Relaxed structures: VMo4GeSi2

In VMo4GeSi2, one Ge atom in 4 was replaced by Al or Zn. All runs used one cell of 32 atoms, in which the atoms and the lattice relaxed.

VMo4GeSi2 (C2/c), relaxed in r2SCAN:
{"group": "C2/c", "cell": {"a": 10.835, "b": 9.696, "c": 4.838, "beta": 116.52}, "sites": [["Ge", "4e", 0, 0, 0.25], ["Mo", "8f", 0.0801, 0.2317, 0.5802], ["Mo", "8f", 0.2317, 0.0801, 0.2317], ["Si", "8f", 0.1618, 0.3382, 0.1618], ["V", "4e", 0, 0.5, 0.75]]}

VMo4GeSi2 (C2/c), relaxed in PBEsol:
{"group": "C2/c", "cell": {"a": 10.784, "b": 9.651, "c": 4.814, "beta": 116.51}, "sites": [["Ge", "4e", 0, 0, 0.25], ["Mo", "8f", 0.0794, 0.2314, 0.5796], ["Mo", "8f", 0.2314, 0.0794, 0.2314], ["Si", "8f", 0.1624, 0.3376, 0.1625], ["V", "4e", 0, 0.5, 0.75]]}

VMo4GeSi2 (C2/c), relaxed in HSE06:
{"group": "C2/c", "cell": {"a": 10.786, "b": 9.652, "c": 4.816, "beta": 116.52}, "sites": [["Ge", "4e", 0, 0, 0.25], ["Mo", "8f", 0.0808, 0.2324, 0.5806], ["Mo", "8f", 0.2324, 0.0807, 0.2323], ["Si", "8f", 0.1613, 0.3386, 0.1613], ["V", "4e", 0, 0.5, 0.75]]}

Al substituting for Ge in VMo4GeSi2 (C2/c), 1 in 4, relaxed in r2SCAN:
32
Lattice="4.8475 -4.8468 2.4198 4.8475 4.8468 -2.4198 0 0.0001 9.6793" pbc="T T T"
Mo 2.247 0.772 -0.003
Si 6.415 1.58 0.002
Mo 4.071 2.602 -0.011
Ge 0 -0.001 1.237
V 4.847 0.003 1.206
Mo 4.08 -2.6 2.418
Si 6.424 -1.563 2.422
Mo 2.247 -0.772 2.409
Mo 7.452 0.772 2.407
Si 3.272 1.573 2.421
Mo 5.616 2.603 2.432
Al 0.002 0 3.63
V 4.844 0 3.63
Mo 5.616 -2.603 4.827
Si 3.272 -1.573 4.839
Si 6.424 1.563 4.838
Mo 4.08 2.6 4.842
Mo 7.452 -0.772 4.852
Mo 2.247 0.772 4.85
Ge 0 0.001 6.022
V 4.847 -0.003 6.053
Mo 4.071 -2.602 7.27
Si 6.415 -1.58 7.257
Mo 2.247 -0.772 7.262
Mo 7.445 0.771 7.263
Si 3.278 1.57 7.258
Mo 5.623 2.597 7.256
V 4.851 0 8.469
Ge 9.694 0 8.469
Mo 5.623 -2.597 9.683
Si 3.278 -1.57 9.68
Mo 7.445 -0.771 9.676

Al substituting for Ge in VMo4GeSi2 (C2/c), 1 in 4, relaxed in PBEsol:
32
Lattice="4.8247 -4.8243 2.408 4.8247 4.8243 -2.408 0 0.0001 9.6322" pbc="T T T"
Mo 2.233 0.761 -0.002
Si 6.392 1.579 0.002
Mo 4.058 2.591 -0.01
Ge 0 -0.001 1.232
V 4.825 0.002 1.201
Mo 4.067 -2.591 2.406
Si 6.4 -1.564 2.41
Mo 2.236 -0.762 2.398
Mo 7.417 0.761 2.396
Si 3.249 1.574 2.408
Mo 5.582 2.591 2.42
Al 0.002 0 3.612
V 4.821 0 3.612
Mo 5.582 -2.591 4.804
Si 3.249 -1.573 4.816
Mo 7.417 -0.761 4.829
Mo 2.236 0.762 4.826
Si 6.4 1.564 4.814
Mo 4.067 2.591 4.818
Ge 0 0.001 5.993
V 4.825 -0.002 6.023
Mo 4.058 -2.59 7.234
Si 6.392 -1.579 7.222
Mo 2.233 -0.761 7.227
Mo 7.413 0.761 7.228
Si 3.257 1.57 7.224
Mo 5.59 2.589 7.221
V 4.828 0 8.428
Ge 9.648 0 8.428
Mo 5.59 -2.589 9.635
Si 3.257 -1.57 9.633
Mo 7.413 -0.761 9.629

Al substituting for Ge in VMo4GeSi2 (C2/c), 1 in 4, relaxed in HSE06:
32
Lattice="4.8276 -4.8268 2.4081 4.8276 4.8268 -2.4081 0 0.0002 9.633" pbc="T T T"
Ge 4.828 4.825 -1.178
Mo 2.246 0.78 -0.002
Si 6.381 1.567 0.001
Mo 4.045 2.584 -0.011
V 4.827 0.003 1.2
Mo 4.053 -2.583 2.407
Si 6.39 -1.548 2.409
Mo 2.244 -0.778 2.395
Mo 7.414 0.781 2.396
Si 3.267 1.558 2.411
Mo 5.604 2.586 2.423
Al 0.001 0 3.612
V 4.825 0 3.612
Mo 5.604 -2.586 4.802
Si 3.267 -1.558 4.814
Mo 7.414 -0.781 4.829
Mo 2.244 0.778 4.83
Si 6.39 1.548 4.815
Mo 4.053 2.583 4.818
V 4.827 -0.003 6.025
Mo 4.045 -2.584 7.236
Si 6.381 -1.567 7.223
Mo 2.246 -0.779 7.227
Mo 7.408 0.776 7.228
Si 3.271 1.558 7.222
Mo 5.609 2.579 7.221
Ge 4.828 -4.825 8.402
Ge 0 0 8.429
V 4.83 0 8.429
Mo 5.609 -2.578 9.636
Si 3.271 -1.557 9.635
Mo 7.408 -0.776 9.63

Zn substituting for Ge in VMo4GeSi2 (C2/c), 1 in 4, relaxed in r2SCAN:
32
Lattice="4.8486 -4.8483 2.4133 4.8486 4.8483 -2.4133 0 -0.0001 9.6529" pbc="T T T"
Ge 4.849 4.842 -1.151
Mo 2.241 0.765 0.003
Si 6.422 1.583 0.008
Mo 4.08 2.585 -0.005
V 4.849 -0.004 1.204
Mo 4.088 -2.608 2.416
Si 6.43 -1.572 2.421
Mo 2.266 -0.763 2.407
Mo 7.44 0.763 2.406
Si 3.262 1.582 2.412
Mo 5.603 2.588 2.42
Zn 0.004 0 3.62
V 4.842 0 3.62
Mo 5.603 -2.588 4.82
Si 3.262 -1.582 4.828
Mo 7.44 -0.763 4.834
Mo 2.266 0.763 4.833
Si 6.43 1.572 4.819
Mo 4.088 2.608 4.824
V 4.849 0.004 6.036
Mo 4.08 -2.586 7.245
Si 6.422 -1.583 7.232
Mo 2.241 -0.765 7.237
Mo 7.452 0.764 7.24
Si 3.277 1.574 7.241
Mo 5.62 2.601 7.241
Ge 4.849 -4.842 8.391
Ge -0.001 0 8.446
V 4.855 0 8.446
Mo 5.62 -2.602 9.651
Si 3.277 -1.574 9.651
Mo 7.452 -0.764 9.653

Zn substituting for Ge in VMo4GeSi2 (C2/c), 1 in 4, relaxed in PBEsol:
32
Lattice="4.8261 -4.8258 2.4006 4.8261 4.8258 -2.4006 0 -0.0002 9.6022" pbc="T T T"
Ge 4.827 4.82 -1.145
Mo 2.227 0.755 0.003
Si 6.401 1.583 0.007
Mo 4.068 2.575 -0.004
V 4.826 -0.003 1.198
Mo 4.076 -2.599 2.403
Si 6.407 -1.573 2.408
Mo 2.253 -0.752 2.396
Mo 7.407 0.752 2.394
Si 3.24 1.583 2.399
Mo 5.57 2.578 2.405
Zn 0.003 0 3.601
V 4.819 0 3.601
Mo 5.57 -2.578 4.797
Si 3.24 -1.583 4.803
Mo 7.407 -0.752 4.808
Mo 2.253 0.752 4.805
Si 6.407 1.572 4.794
Mo 4.076 2.599 4.798
V 4.826 0.003 6.004
Mo 4.068 -2.575 7.206
Si 6.401 -1.583 7.194
Mo 2.227 -0.755 7.198
Mo 7.42 0.754 7.202
Si 3.255 1.573 7.203
Mo 5.588 2.593 7.204
Ge 4.827 -4.82 8.346
Ge -0.001 0 8.402
V 4.832 0 8.402
Mo 5.588 -2.593 9.6
Si 3.255 -1.573 9.6
Mo 7.42 -0.755 9.602

Zn substituting for Ge in VMo4GeSi2 (C2/c), 1 in 4, relaxed in HSE06:
32
Lattice="4.8298 -4.8297 2.4031 4.8298 4.8297 -2.4031 0 0.0003 9.613" pbc="T T T"
Ge 4.83 4.822 -1.149
Mo 2.242 0.775 0.002
Si 6.384 1.568 0.006
Mo 4.049 2.567 -0.009
V 4.83 -0.004 1.197
Mo 4.059 -2.589 2.406
Si 6.396 -1.553 2.41
Mo 2.265 -0.777 2.392
Mo 7.401 0.78 2.393
Si 3.263 1.562 2.403
Mo 5.599 2.57 2.414
Zn 0.004 0 3.605
V 4.825 0 3.605
Mo 5.599 -2.57 4.795
Si 3.263 -1.562 4.806
Mo 7.401 -0.78 4.817
Mo 2.265 0.777 4.818
Si 6.396 1.553 4.8
Mo 4.059 2.589 4.804
V 4.83 0.004 6.013
Mo 4.049 -2.567 7.218
Si 6.384 -1.567 7.204
Mo 2.242 -0.774 7.208
Mo 7.415 0.771 7.21
Si 3.273 1.56 7.21
Mo 5.609 2.582 7.21
Ge 4.83 -4.822 8.359
Ge -0.001 0 8.411
V 4.835 0 8.411
Mo 5.609 -2.582 9.613
Si 3.273 -1.559 9.613
Mo 7.415 -0.77 9.613
